Relaxed structures: amorphous SiO2/HfO2 with an oxide layer of 50% Ba and 50% Ti

Each slab has the added oxide between SiO2 below and HfO2 above. Learned potentials melted, quenched and relaxed it. DFT then relaxed only its middle, for up to 12 steps.

A slab (Ba4Hf24O108Si24Ti4), relaxed in r2SCAN:
164
Lattice="10.5 0 0 0 10.5 0 0 0 29" pbc="T T F"
O 5.556 5.339 5.113
O 2.915 6.08 5.14
O 4.749 7.971 5.234
O 3.831 10.454 5.152
O 6.627 9.704 5.256
O 1.243 9.675 5.387
Si 4.431 6.442 5.618
O 7.293 3.114 5.665
O 9.223 9.119 5.655
Si 5.069 9.499 5.692
O 1.045 4.351 5.774
O 0.517 7.113 5.772
Si 2.395 0.167 5.95
O 1.891 1.73 6.005
Si 1.555 5.878 6.029
O 9.864 2.401 6.076
Si 6.113 4.17 6.111
Si 0.204 8.68 6.164
Si 7.862 9.688 6.333
Si 0.844 2.901 6.51
Si 8.362 2.306 6.643
O 4.822 3.277 6.584
O 8.015 0.734 6.822
O 4.457 6.346 7.232
O 5.171 9.845 7.291
O 2.683 10.059 7.437
O 6.718 4.893 7.45
O 7.599 8.615 7.548
O 1.917 5.953 7.611
O 0.293 8.938 7.771
O 8.348 3.036 8.113
O 0.941 3.118 8.123
Si 4.509 2.993 8.163
Si 3.371 5.82 8.295
Si 4.021 10.445 8.273
O 3.85 1.557 8.362
Si 7.117 3.914 8.694
O 3.652 4.265 8.713
O 5.871 2.932 9.012
O 10.162 5.103 9.131
Si 7.628 8.224 9.106
Si 10.308 9.15 9.289
O 3.654 6.827 9.537
Si 0.604 3.847 9.561
O 8.343 6.838 9.565
O 8.7 9.336 9.656
O 6.15 8.059 9.793
O 3.828 9.87 9.755
O 0.498 10.489 9.791
O 0.25 7.733 9.931
O 7.665 4.369 10.137
Si 9.833 6.392 10.054
O 0.017 2.583 10.399
Si 4.961 7.094 10.453
O 1.599 4.596 10.679
Si 0.648 1.177 10.875
O 2.265 1.304 11.039
O 5.511 5.685 10.968
Si 3.368 0.113 11.151
O 4.753 0.741 11.639
O 10.11 5.988 11.607
Ti 6.737 4.526 11.728
O 4.567 7.871 11.83
Si 1.165 5.516 12.016
O 2.082 6.897 12.082
O 2.656 9.51 12.104
O 7.71 0.23 12.222
O 10.405 0.757 12.224
O 6.252 2.986 12.627
Si 3.119 8.025 12.59
Ti 6.155 1.193 12.663
Ba 7.299 7.993 12.736
O 7.492 5.446 12.959
Si 9.137 0.176 13.054
O 1.177 4.895 13.469
O 9.417 9.183 13.553
O 5.575 0.578 14.185
O 8.907 1.269 14.225
O 3.277 8.008 14.187
O 6.123 7.623 14.885
Ba 0.41 7.691 15.043
Ba 1.382 3.743 15.644
Ba 6.951 4.929 15.614
Ti 4.601 7.926 15.613
Si 8.502 1.386 15.78
Ti 5.276 1.044 15.98
O 6.98 1.938 15.959
O 4.148 2.397 16.163
O 9.402 6.126 16.17
O 4.193 6.272 16.227
O 9.47 2.573 16.326
O 4.427 9.796 16.271
O 8.675 10.479 16.556
O 2.848 4.424 17.931
O 0.176 8.069 17.886
O 5.437 0.964 17.981
O 0.219 4.449 18.02
O 5.394 4.449 18.044
O 8.126 4.507 18.019
O 5.365 7.941 18.012
O 2.854 7.991 17.965
O 8.137 7.954 18.034
O 2.855 0.953 18.087
Hf 9.307 6.255 18.148
O 10.415 1 18.271
Hf 4.003 2.745 18.311
Hf 9.44 2.897 18.346
Hf 4.051 6.196 18.274
Hf 9.358 9.626 18.261
Hf 3.978 9.678 18.349
O 7.796 2.519 19.481
Hf 6.711 4.492 19.547
Hf 6.713 7.945 19.509
Hf 1.434 7.957 19.539
O 7.792 9.915 19.522
Hf 1.439 0.958 19.599
Hf 1.494 4.507 19.599
Hf 6.545 0.968 19.662
O 2.562 2.737 19.798
O 2.6 6.225 19.759
O 7.799 6.217 19.759
O 2.531 9.694 19.836
O 0.06 6.257 19.942
O 5.261 2.704 20.016
O 5.308 6.21 19.985
O 0.016 9.626 20.028
O 5.261 9.722 20.009
O 0.054 2.822 20.07
O 1.178 0.971 21.692
O 6.428 0.972 21.69
O 1.179 4.472 21.694
O 6.429 4.473 21.692
O 1.182 7.966 21.697
O 6.429 7.969 21.693
O 3.901 0.979 21.886
O 9.15 0.97 21.884
O 3.9 4.482 21.888
O 9.152 4.474 21.888
O 3.901 7.977 21.887
O 9.153 7.971 21.887
Hf 5.016 2.73 22.174
Hf 10.266 2.723 22.175
Hf 5.019 6.228 22.176
Hf 10.27 6.223 22.179
Hf 5.016 9.727 22.174
Hf 10.267 9.722 22.175
Hf 2.431 0.978 23.276
Hf 7.678 0.971 23.274
Hf 2.43 4.478 23.28
Hf 7.681 4.472 23.277
Hf 2.433 7.976 23.281
Hf 7.682 7.971 23.277
O 1.135 2.728 23.65
O 6.385 2.726 23.648
O 1.135 9.728 23.649
O 6.383 9.726 23.648
O 3.577 2.729 23.7
O 8.826 2.72 23.698
O 1.139 6.222 23.655
O 3.582 6.23 23.707
O 6.389 6.223 23.65
O 8.831 6.223 23.705
O 3.577 9.729 23.698
O 8.826 9.721 23.699

A slab (Ba4Hf24O108Si24Ti4), relaxed in r2SCAN:
164
Lattice="10.5 0 0 0 10.5 0 0 0 29" pbc="T T F"
O 7.792 6.409 5.23
O 9.318 0.576 5.343
O 5.131 6.697 5.338
O 4.4 3.028 5.42
O 6.5 4.325 5.383
O 0.735 9.336 5.367
O 9.634 3.344 5.513
O 1.735 3.892 5.605
O 2.828 7.731 5.627
O 7.236 1.981 5.668
O 10.344 5.91 5.721
Si 6.416 5.857 5.804
Si 8.843 1.992 6.003
Si 5.953 2.95 5.984
O 9.013 8.357 5.983
Si 0.259 4.372 6.124
Si 9.833 9.723 6.079
Si 9.035 6.769 6.185
Si 2.049 9.017 6.224
Si 3.193 3.701 6.333
O 2.794 10.474 6.332
Si 3.943 6.858 6.44
O 3.531 5.275 6.814
O 6.294 5.914 7.434
O 3.059 2.506 7.455
O 9.304 1.963 7.572
O 5.747 2.725 7.573
Si 2.815 0.906 7.685
O 4.352 7.884 7.676
O 1.593 8.544 7.707
O 9.842 10.011 7.679
O 0.318 4.396 7.751
O 8.743 6.346 7.758
Si 10.226 0.905 8.406
O 1.346 0.961 8.376
Si 7.461 5.685 8.536
O 3.918 0.04 8.57
O 7.516 4.09 8.852
Si 4.259 8.977 8.911
Si 6.524 2.807 9.015
O 1.525 6.286 9.176
Si 1.59 7.908 9.194
O 6.92 1.248 9.315
Si 0.639 4.916 9.26
O 5.72 9.213 9.591
O 3.021 8.401 9.833
O 6.692 6.178 9.881
O 0.234 8.472 9.872
O 9.842 1.094 9.954
O 1.488 3.715 9.956
O 9.789 5.265 10.126
Si 6.738 10.35 10.196
O 5.852 3.455 10.41
O 8.133 9.504 10.382
Si 9.533 8.787 10.902
O 3.501 2.055 10.96
Si 6.279 5.008 10.977
Si 2.125 2.891 11.207
O 6.135 0.408 11.608
Si 10.088 1.046 11.575
Si 9.215 5.733 11.61
O 9.082 7.383 11.583
O 4.94 5.461 11.75
O 0.989 1.89 11.834
O 7.687 5.024 11.809
O 10.17 9.898 11.93
Ti 4.944 1.782 12.121
O 2.612 4.042 12.265
O 8.896 1.542 12.481
Si 3.582 5.314 12.659
O 10.037 5.135 12.803
O 2.793 6.627 12.938
O 5.812 3.166 13.215
O 4.205 0.986 13.451
Ba 7.85 9.828 13.929
Ba 8.381 3.528 13.985
O 4.072 4.805 14.187
O 7.826 7.282 14.511
Si 5.316 3.863 14.631
Ba 1.13 4.395 14.678
O 2.193 2.004 15.229
Ba 3.566 7.488 15.202
O 10.072 2.276 15.384
Hf 3.854 0.932 15.487
O 5.434 9.954 15.462
O 6.292 4.829 15.563
Ti 0.648 0.959 15.657
O 5.119 2.653 15.677
O 9.769 10.065 15.672
O 2.412 9.972 15.817
Ti 7.648 6.577 16.027
O 9.034 5.181 16.144
O 2.255 5.608 16.508
O 6.152 7.701 16.684
Ti 5.73 9.411 17.159
O 8.558 7.752 17.352
O 4.174 0.453 17.516
O 0.74 0.72 17.506
O 7.601 2.834 17.628
Hf 9.418 9.649 17.595
O 7.388 10.22 17.607
Hf 5.82 3.982 17.657
O 3.941 8.44 17.697
O 3.963 3.06 17.792
O 0.61 3.551 17.84
O 0.713 8.528 17.751
Hf 9.145 4.281 17.927
Hf 2.371 9.778 17.927
Hf 2.536 4.499 18.061
O 7.262 5.411 18.212
O 4.534 5.495 18.255
O 9.37 0.601 19.121
O 9.629 5.87 19.102
Hf 7.53 1.503 19.233
Hf 0.604 1.952 19.221
Hf 7.79 7.123 19.155
Hf 4.06 7.163 19.231
Hf 4.15 1.67 19.281
Hf 0.614 7.225 19.284
O 2.345 0.654 19.412
O 2.221 5.992 19.352
O 5.814 0.566 19.538
O 5.874 3.139 19.588
O 5.945 7.965 19.593
O 9.316 3.076 19.705
O 9.354 8.415 19.703
O 2.388 8.47 19.712
O 2.32 3.147 19.765
O 0.619 7.217 21.347
O 4.119 7.218 21.347
O 7.62 7.217 21.349
O 0.619 1.965 21.355
O 4.116 1.966 21.355
O 7.617 1.967 21.357
O 0.619 4.492 21.545
O 4.115 4.492 21.542
O 7.617 4.494 21.544
O 0.618 9.744 21.544
O 4.123 9.745 21.544
O 7.622 9.746 21.541
Hf 2.367 3.375 21.837
Hf 5.866 3.378 21.834
Hf 9.367 3.377 21.836
Hf 2.371 8.629 21.827
Hf 5.872 8.629 21.828
Hf 9.369 8.628 21.83
Hf 0.619 0.712 22.939
Hf 4.121 0.712 22.938
Hf 7.62 0.713 22.938
Hf 0.62 5.965 22.932
Hf 4.118 5.965 22.93
Hf 7.619 5.965 22.932
O 2.366 2.005 23.313
O 5.864 2.01 23.311
O 9.37 2.007 23.311
O 2.367 7.257 23.3
O 5.869 7.26 23.302
O 9.371 7.258 23.304
O 2.369 4.815 23.362
O 5.866 4.819 23.356
O 9.367 4.817 23.359
O 2.371 10.063 23.358
O 5.874 10.066 23.36
O 9.367 10.064 23.363

A slab (Ba4Hf24O108Si24Ti4), relaxed in r2SCAN:
164
Lattice="10.5 0 0 0 10.5 0 0 0 29" pbc="T T F"
O 3.676 7.601 5.087
O 3.082 10.198 5.221
O 5.307 5.463 5.303
O 2.122 2.226 5.384
O 2.661 4.949 5.378
O 0.123 4.007 5.579
O 5.762 9.239 5.594
Si 3.829 6.07 5.684
O 0.396 0.261 5.812
O 7.866 4.524 5.836
O 7.292 7.121 5.827
Si 4.127 9.036 5.766
O 8.884 2.026 5.937
Si 1.704 3.715 5.941
O 8.358 9.813 5.891
Si 1.979 0.696 5.96
Si 6.698 5.622 6.183
Si 9.169 3.607 6.261
Si 7.172 8.71 6.26
Si 9.377 0.523 6.389
O 3.804 6.419 7.267
O 4.008 9.13 7.383
O 1.901 3.538 7.543
O 2.336 0.606 7.554
O 6.119 5.39 7.735
O 9.402 3.874 7.846
O 7.287 8.563 7.894
O 9.405 0.626 8.016
O 8.967 6.445 8.13
Si 3.455 10.267 8.378
Si 4.685 5.792 8.458
Si 9.754 5.168 8.751
O 0.86 5.498 8.803
Si 8.414 7.812 8.805
O 4.608 0.813 8.901
Si 2.035 4.308 8.948
O 9.687 8.758 9.048
O 3.599 4.734 9.082
Si 9.448 10.327 9.374
O 5.189 6.632 9.716
O 2.695 9.842 9.802
O 8.077 0.058 10.171
O 0.205 0.313 10.188
O 1.764 3.359 10.244
O 9.265 4.944 10.246
O 7.703 7.499 10.188
Si 5.105 1.393 10.362
O 6.199 2.59 10.526
Si 1.504 10.218 10.915
O 5.737 0.114 11.232
O 3.897 2.085 11.165
Si 4.914 6.338 11.306
Si 2.39 2.559 11.55
Si 7.355 0.012 11.616
O 4.97 4.735 11.619
O 3.586 7.092 11.645
O 1.811 1.054 11.822
Si 8.945 4.936 11.825
Si 7.616 7.503 11.779
Si 6.083 3.575 11.876
O 7.5 4.316 12.018
O 1.265 9.081 12.004
O 6.135 7.026 12.176
O 8.825 6.542 12.306
O 7.756 9.043 12.302
O 10.106 4.191 12.576
Ba 1.447 6.418 12.592
O 7.87 1.063 12.657
O 2.174 3.396 12.891
Ba 3.893 9.294 12.928
O 5.916 2.823 13.304
Ba 9.906 10.195 14.03
Hf 0.495 3.249 14.206
Ti 7.405 2.182 14.359
O 9.236 2.241 14.368
O 3.21 7.351 14.427
O 0.734 5.25 14.666
O 1.442 1.482 14.847
O 5.362 8.67 15.137
O 6.87 0.625 15.151
O 8.474 5.494 15.201
O 5.304 5.905 15.348
Si 4.432 7.327 15.435
O 3.56 0.417 15.918
O 7.108 3.278 15.924
Ti 10.09 5.46 16.049
Si 1.907 0.615 16.151
O 0.271 3.548 16.222
Ti 6.902 5.43 16.156
O 0.908 9.827 16.178
Hf 5.463 10.345 16.276
Ba 3.972 3.313 16.454
O 0.052 7.128 16.561
O 7.196 6.957 17.031
O 3.986 7.544 16.995
O 1.784 1.543 17.522
O 5.811 1.508 17.622
O 6.057 4.539 17.797
O 9.198 4.601 17.87
Hf 0.47 8.554 17.903
O 9.18 1.928 17.999
O 2.163 4.273 18.015
O 5.919 9.408 18.003
O 9.135 9.65 17.95
Hf 7.378 2.824 18.052
Hf 0.414 3.116 18.167
O 2.353 9.561 18.174
Hf 7.71 8.233 18.498
Ti 3.506 8.132 18.636
O 1.845 7.204 18.856
O 9.55 7.333 18.97
Hf 5.645 0.355 19.544
O 4.179 6.617 19.52
Hf 2.174 0.508 19.584
Hf 9.232 0.473 19.551
O 3.94 1.37 19.599
Hf 5.709 5.335 19.634
Hf 2.407 5.379 19.591
Hf 9.047 5.558 19.632
O 7.356 1.481 19.663
O 7.234 6.683 19.736
O 0.504 1.692 19.758
O 0.423 9.6 19.938
O 7.482 4.106 19.965
O 0.423 4.505 19.955
O 4.083 9.317 20.047
O 4.037 4.192 20.097
O 7.522 9.493 20.091
O 2.229 0.119 21.702
O 5.729 0.122 21.696
O 9.22 0.121 21.698
O 2.231 5.371 21.706
O 5.734 5.373 21.708
O 9.223 5.372 21.71
O 2.234 2.842 21.895
O 5.731 2.845 21.9
O 9.229 2.845 21.898
O 2.232 8.092 21.898
O 5.735 8.091 21.901
O 9.231 8.091 21.898
Hf 0.482 3.958 22.187
Hf 3.982 3.958 22.189
Hf 7.48 3.962 22.192
Hf 0.481 9.206 22.183
Hf 3.984 9.206 22.182
Hf 7.482 9.207 22.182
Hf 2.231 1.369 23.285
Hf 5.73 1.367 23.285
Hf 9.228 1.371 23.284
Hf 2.233 6.621 23.29
Hf 5.734 6.62 23.294
Hf 9.231 6.622 23.294
O 0.474 0.074 23.654
O 3.984 0.071 23.655
O 7.477 0.074 23.656
O 0.482 2.515 23.707
O 3.979 2.514 23.714
O 7.48 2.516 23.714
O 0.483 5.324 23.662
O 3.982 5.324 23.664
O 7.479 5.325 23.672
O 0.482 7.767 23.712
O 3.983 7.766 23.712
O 7.485 7.769 23.716

A slab (Ba4Hf24O108Si24Ti4), relaxed in r2SCAN:
164
Lattice="10.5 0 0 0 10.5 0 0 0 30" pbc="T T F"
O 2.317 4.683 5.496
O 4.77 3.497 5.689
O 10.159 4.002 5.658
O 4.715 6.122 5.767
O 7.372 3.883 6.048
Si 3.841 4.795 6.088
O 1.594 2.268 6.27
Si 1.159 3.825 6.285
O 6.919 7.622 6.3
O 6.469 1.469 6.522
O 2.811 0.039 6.642
Si 6.066 3.047 6.572
Si 8.874 3.632 6.61
O 8.157 9.908 6.643
Si 5.41 7.195 6.777
O 4.389 8.449 6.845
O 8.982 2.022 6.903
O 9.612 7.793 7.057
Si 7.846 0.887 7.199
Si 8.081 8.376 7.184
Si 2.26 1.358 7.419
Si 3.17 9.232 7.535
O 3.602 4.779 7.687
O 1.856 8.238 7.702
O 1.033 4.197 7.871
O 8.996 4.578 7.933
O 5.712 3.369 8.144
O 3.384 2.216 8.231
Si 0.318 7.854 8.178
O 5.585 6.609 8.292
O 1.217 0.791 8.521
Si 4.162 3.597 8.63
O 7.567 8.204 8.743
O 7.768 0.681 8.785
Si 10.361 4.846 8.785
O 3.718 9.927 8.912
O 0.245 6.421 8.951
O 10.392 9.069 9.154
Si 6.514 7.252 9.414
Si 2.433 0.177 9.771
O 3.914 3.985 10.164
O 7.109 5.944 10.174
O 10.227 4.255 10.301
Si 8.089 1.041 10.359
O 8.084 2.715 10.36
O 5.831 8.292 10.438
O 9.627 0.538 10.626
Si 10.389 9.586 10.676
O 1.514 9.856 10.818
O 3.251 1.064 10.901
Si 9.068 3.625 11.23
O 4.243 6.488 11.153
Si 4.17 4.911 11.442
O 7.222 0.6 11.645
Si 6.924 5.528 11.713
Si 5.192 7.656 11.76
O 9.793 8.644 11.787
O 5.674 4.492 12.008
O 8.268 4.763 12.127
Si 2.952 1.111 12.504
O 9.519 2.687 12.463
O 2.998 4.836 12.536
O 6.503 6.89 12.502
O 1.561 2.02 12.629
O 4.52 8.752 12.65
O 3.896 2.31 13.176
Ba 8.078 9.22 13.322
Si 0.184 2.302 13.477
Ba 6.59 2.217 13.633
O 2.884 10.447 13.583
Ti 2.616 3.585 13.747
O 0.75 3.668 14.182
O 10.264 1.116 14.434
Ti 4.328 9.358 14.427
O 5.302 0.258 14.73
O 5.82 8.075 14.828
O 3.228 3.98 15.37
O 8.256 2.302 15.864
O 3.094 8.94 15.9
O 8.429 7.481 16.133
Ti 9.602 1.326 16.244
O 0.598 7.923 16.221
O 9.292 9.929 16.206
Ba 0.09 5.065 16.33
Ti 6.474 7.779 16.434
Ba 3.334 1.265 16.475
Si 9.598 8.444 16.723
O 0.529 2.398 16.789
O 2.613 6.396 16.777
Si 2.176 7.946 16.783
O 5.595 6.171 16.986
Hf 3.922 4.82 17.134
O 5.076 3.18 17.226
O 5.759 9.231 17.167
O 2.339 3.925 18.341
O 9.801 8.408 18.349
O 2.098 8.493 18.367
O 9.846 0.909 18.556
O 9.981 4.287 18.608
O 4.655 0.859 18.695
O 7.295 7.84 18.681
O 1.932 0.891 18.753
O 7.129 0.914 18.791
O 7.179 4.372 18.84
Hf 0.588 2.656 18.859
Hf 5.947 2.589 18.968
Hf 6.174 6.173 19.035
O 4.492 5.08 19.141
Hf 5.838 9.655 19.13
Hf 0.57 9.853 19.126
O 4.805 7.686 19.373
Hf 8.713 4.44 20.225
Hf 3.318 0.99 20.26
Hf 8.494 0.965 20.285
O 4.416 2.751 20.342
Hf 3.034 4.338 20.265
Hf 8.625 7.906 20.266
Hf 3.111 8.051 20.269
O 9.621 6.249 20.381
O 9.714 2.614 20.461
O 9.707 9.705 20.568
O 4.338 9.758 20.56
O 7.175 2.626 20.748
O 1.848 2.691 20.686
O 2.29 6.216 20.672
O 7.164 9.65 20.72
O 1.838 9.674 20.725
O 7.114 6.227 20.794
O 3.086 0.94 22.392
O 8.337 0.933 22.401
O 3.083 4.441 22.397
O 8.334 4.438 22.4
O 3.079 7.949 22.395
O 8.331 7.938 22.399
O 0.56 0.94 22.587
O 5.811 0.939 22.593
O 0.558 4.441 22.588
O 5.811 4.44 22.594
O 0.555 7.942 22.588
O 5.806 7.94 22.591
Hf 1.676 2.691 22.878
Hf 6.926 2.689 22.886
Hf 1.672 6.193 22.879
Hf 6.923 6.191 22.885
Hf 1.675 9.691 22.877
Hf 6.924 9.689 22.884
Hf 4.339 0.938 23.978
Hf 9.594 0.937 23.98
Hf 4.339 4.439 23.981
Hf 9.591 4.438 23.981
Hf 4.336 7.941 23.979
Hf 9.589 7.939 23.981
O 3.047 2.692 24.349
O 0.24 2.688 24.401
O 5.487 2.689 24.407
O 8.3 2.691 24.356
O 0.237 6.19 24.404
O 3.043 6.195 24.35
O 5.484 6.19 24.407
O 8.297 6.191 24.355
O 0.239 9.69 24.404
O 3.046 9.696 24.35
O 5.487 9.688 24.406
O 8.297 9.689 24.357

A slab (Ba4Hf24O108Si24Ti4), relaxed in r2SCAN:
164
Lattice="10.5 0 0 0 10.5 0 0 0 30" pbc="T T F"
O 1.498 8.148 5.491
O 4.139 8.991 5.62
O 9.318 9.075 5.593
O 3.448 6.298 5.91
O 6.758 9.815 5.86
Si 2.994 7.885 6.094
Si 0.307 8.926 6.282
O 0.81 10.486 6.385
Si 5.265 9.789 6.546
Si 8.231 9.89 6.519
O 5.073 0.924 6.721
O 8.931 0.849 6.91
O 4.364 3.748 6.951
O 0.397 2.699 7.163
Si 3.603 5.219 7.171
Si 0.012 1.104 7.273
Si 4.455 2.186 7.558
O 2.082 4.79 7.602
O 2.825 8.132 7.701
O 10.45 8.149 7.7
O 2.952 1.601 7.756
O 5.263 8.869 7.924
O 8.076 9.159 7.952
Si 1.056 3.74 8.272
O 4.382 6.175 8.279
O 8.307 6.559 8.371
Si 9.045 8.014 8.53
Si 4.171 7.804 8.56
O 0.596 0.721 8.771
O 5.297 2.321 8.957
Si 2.056 1.378 9.089
O 6.665 4.502 9.072
O 10.365 4.466 9.078
O 1.806 2.933 9.475
Si 7.352 5.95 9.548
Si 6.073 3.3 9.971
O 6.382 7.118 9.977
O 9.317 8.143 10.118
O 3.915 8.269 10.085
O 2.697 0.581 10.293
Ba 6.645 9.65 10.38
Si 9.79 4.526 10.597
O 6.994 2.146 10.744
O 8.476 5.473 10.666
O 9.332 3.018 10.921
O 5.253 4.04 11.151
Si 3.757 8.239 11.716
O 9.281 9.948 11.721
O 0.283 4.915 11.793
Si 9.372 8.331 11.758
Si 2.456 0.547 11.919
Si 8.118 2.603 11.883
O 2.79 7.059 12.217
O 3.036 9.582 12.23
O 5.291 8.313 12.292
O 0.926 0.787 12.412
O 7.92 7.845 12.372
O 3.526 1.616 12.476
O 0.239 7.874 12.479
Si 5.855 4.359 12.638
O 7.346 3.716 12.76
Si 9.883 0.392 12.942
O 8.708 1.536 12.886
O 6.061 5.913 12.935
O 2.315 3.845 12.951
Si 6.476 7.47 13.128
Si 0.879 4.512 13.276
Si 1.583 7.34 13.332
Si 3.423 2.85 13.539
O 4.853 3.634 13.659
O 1.14 5.942 13.976
O 0.021 3.64 14.307
O 9.752 10.195 14.327
O 2.188 8.21 14.533
O 6.448 7.865 14.651
O 3.086 2.248 14.963
O 3.866 5.814 15.998
O 4.203 9.965 15.971
Hf 3.648 7.92 16.133
Ti 10.344 3.938 16.22
Ba 0.254 9.257 16.336
O 9.727 5.491 16.355
Ba 6.93 9.849 16.393
Ba 7.159 5.921 16.521
Hf 3.524 1.187 16.575
O 4.789 2.943 16.927
O 1.67 0.935 17.028
O 9.055 2.909 16.951
O 1.802 3.718 17.04
Ti 3.534 4.366 16.982
O 8.597 8.116 17.196
O 5.194 7.803 17.348
O 2.203 7.937 17.396
Hf 1.38 2.195 18.596
O 10.175 1.15 18.689
O 6.917 1.491 18.689
O 3.517 1.683 18.699
O 3.996 4.568 18.759
O 7.029 4.045 18.853
Hf 8.671 2.643 19.015
O 0.023 3.714 18.995
O 6.946 6.765 18.986
O 0.069 9.032 19.017
O 6.952 9.298 19.014
O 3.602 9.383 19.017
Hf 5.325 2.79 19.088
Hf 8.625 8.024 19.155
Ti 1.832 8.064 19.256
O 0.819 6.595 19.422
Hf 5.189 7.939 19.391
O 3.305 6.934 19.793
Hf 10.416 0.013 20.42
Hf 3.479 0.205 20.441
O 1.646 1.243 20.394
Hf 0.063 5.108 20.442
Hf 7.11 5.347 20.437
O 8.918 6.399 20.405
Hf 6.958 0.197 20.457
O 5.221 1.325 20.567
O 8.692 1.266 20.619
Ti 3.749 5.308 20.574
O 5.358 6.412 20.825
O 5.251 3.948 20.86
O 8.749 3.925 20.862
O 1.996 4.382 20.867
O 1.801 9.213 20.899
O 8.75 9.242 20.903
O 5.291 9.293 20.967
O 0.066 5.172 22.563
O 3.566 5.168 22.566
O 7.047 5.171 22.568
O 0.064 10.423 22.568
O 3.549 10.415 22.563
O 7.069 10.417 22.568
O 3.558 2.639 22.749
O 0.06 2.649 22.765
O 7.054 2.645 22.755
O 0.064 7.895 22.755
O 3.562 7.891 22.757
O 7.066 7.895 22.765
Hf 1.812 3.762 23.047
Hf 8.807 3.76 23.048
Hf 1.813 9.013 23.049
Hf 5.312 9.006 23.047
Hf 5.304 3.764 23.05
Hf 8.816 9.014 23.054
Hf 3.556 1.175 24.144
Hf 7.057 1.178 24.146
Hf 0.064 6.428 24.146
Hf 0.06 1.176 24.152
Hf 3.562 6.424 24.15
Hf 7.061 6.424 24.152
O 1.814 5.135 24.518
O 5.307 5.132 24.529
O 8.809 5.135 24.514
O 1.808 10.384 24.524
O 5.307 10.384 24.51
O 8.814 10.386 24.526
O 1.814 2.327 24.575
O 5.304 2.325 24.575
O 8.803 2.325 24.574
O 1.812 7.577 24.576
O 5.311 7.574 24.577
O 8.816 7.574 24.578

A slab (Ba4Hf24O108Si24Ti4), relaxed in r2SCAN:
164
Lattice="10.5 0 0 0 10.5 0 0 0 30" pbc="T T F"
O 9.98 6.447 5.492
O 8.835 9.25 5.513
O 1.002 4.284 5.838
O 8.344 1.584 5.919
Si 9.176 7.733 6.13
O 8.813 4.104 6.233
O 4.013 0.08 6.293
O 3.7 4.014 6.255
Si 10.143 5.045 6.332
O 7.734 7.048 6.322
O 5.351 8.254 6.286
Si 8.335 0.041 6.441
O 2.123 1.965 6.359
O 6.27 3.27 6.504
Si 2.203 3.553 6.664
O 1.362 9.98 6.717
Si 7.845 2.907 6.754
O 6.756 10.362 6.781
Si 2.582 0.539 6.946
O 5.545 5.747 6.874
Si 5.262 9.753 6.91
Si 6.294 7.138 7.003
Si 5.084 4.227 7.072
O 10.095 8.07 7.427
O 9.394 0.018 7.697
Si 0.196 9.522 7.782
O 10.331 5.324 7.935
O 1.98 3.914 8.252
O 7.871 2.614 8.37
O 2.798 0.661 8.545
O 4.989 9.603 8.497
O 4.756 4.007 8.641
O 6.611 7.559 8.551
Si 0.583 4.335 8.981
O 10.26 2.956 9.154
O 4.245 6.813 9.155
O 0.914 9.46 9.231
Si 5.263 8.139 9.288
Si 8.768 2.654 9.716
Si 4.52 5.255 9.729
Si 2.109 10.425 9.807
O 0.748 5.103 10.4
O 8.606 1.239 10.507
O 3.275 4.752 10.599
O 1.54 1.122 10.705
O 5.755 5.415 10.733
O 3.075 9.542 10.735
O 8.428 3.8 10.832
O 5.409 8.507 10.845
Si 1.939 4.737 11.464
Si 4.158 8.942 11.792
Si 8.103 1.018 12.037
O 6.486 0.873 12.06
Si 2.086 1.752 12.087
O 1.664 3.299 12.111
O 3.713 1.692 12.206
Si 6.041 5.571 12.348
Ba 9.517 7.261 12.388
Si 8.21 3.792 12.477
O 7.055 6.729 12.637
O 3.479 7.746 12.567
O 1.966 5.779 12.669
O 6.662 4.108 12.774
O 9.042 10.374 12.75
Si 5.048 1.012 12.921
O 8.487 2.276 12.98
O 4.625 9.937 12.957
O 1.186 1.028 13.215
O 4.6 5.487 13.18
O 9.247 4.73 13.252
Si 3.271 6.423 13.459
O 0.501 9.008 13.668
Si 10.493 10.498 13.661
O 5.324 1.601 14.351
O 0.059 6.397 14.633
O 3.018 6.528 15.008
O 10.077 0.546 15.14
Ti 9.729 4.996 15.115
Ba 7.246 0.049 15.461
O 7.383 7.963 15.515
O 0.367 3.569 15.603
Ba 4.306 3.831 15.579
O 7.823 4.471 15.681
Ba 1.285 8.201 15.922
Ti 0.27 1.933 16.332
Ti 7.405 6.558 16.458
O 1.899 1.26 16.66
O 5.694 5.879 16.802
O 9.265 6.217 16.773
O 8.854 1.886 16.903
O 6.051 2.281 16.904
Ti 7.566 3.238 17.057
O 7.722 4.689 18.332
O 0.347 2.301 18.44
O 7.336 7.317 18.406
O 3.942 10.329 18.448
O 7.369 10.278 18.35
O 3.685 5.014 18.511
O 0.293 10.289 18.466
O 3.853 2.32 18.561
O 0.508 5.009 18.594
O 0.505 7.527 18.586
O 3.745 7.546 18.595
Hf 2.18 0.991 18.704
Hf 5.365 6.272 18.72
Hf 5.59 1.101 18.838
Hf 9.299 6.166 18.818
Hf 9.11 0.964 18.921
O 7.416 2.25 18.918
Hf 2.111 6.198 19.113
Hf 7.346 8.845 19.957
Hf 0.414 3.591 20.088
Hf 3.858 3.627 20.083
O 5.664 4.792 20.104
Hf 0.36 8.932 20.058
Hf 3.905 8.973 20.058
Hf 7.429 3.751 20.19
O 2.127 10.023 20.196
O 9.049 9.997 20.322
O 5.682 10.067 20.258
O 9.186 4.794 20.38
O 9.105 7.509 20.433
O 2.099 2.24 20.456
O 5.526 2.271 20.548
O 2.136 4.779 20.527
O 5.635 7.544 20.451
O 9.268 2.23 20.555
O 2.123 7.539 20.612
O 0.375 3.408 22.199
O 3.874 3.407 22.203
O 7.379 3.411 22.205
O 0.38 8.657 22.212
O 3.889 8.661 22.21
O 7.385 8.662 22.215
O 0.38 0.883 22.394
O 3.88 0.885 22.4
O 7.381 0.888 22.406
O 0.38 6.137 22.398
O 3.88 6.137 22.397
O 7.38 6.138 22.405
Hf 2.129 2.002 22.684
Hf 5.629 2.003 22.691
Hf 9.132 2.003 22.687
Hf 2.131 7.253 22.692
Hf 5.632 7.254 22.697
Hf 9.132 7.256 22.697
Hf 0.378 4.666 23.782
Hf 3.877 4.667 23.784
Hf 7.379 4.668 23.789
Hf 0.382 9.921 23.79
Hf 3.882 9.919 23.791
Hf 7.382 9.92 23.796
O 2.128 0.57 24.215
O 5.628 0.57 24.22
O 9.135 0.571 24.217
O 2.127 3.377 24.153
O 5.628 3.377 24.158
O 9.129 3.379 24.156
O 2.129 5.817 24.213
O 5.626 5.817 24.22
O 9.131 5.818 24.217
O 2.134 8.628 24.161
O 5.632 8.63 24.166
O 9.132 8.629 24.169
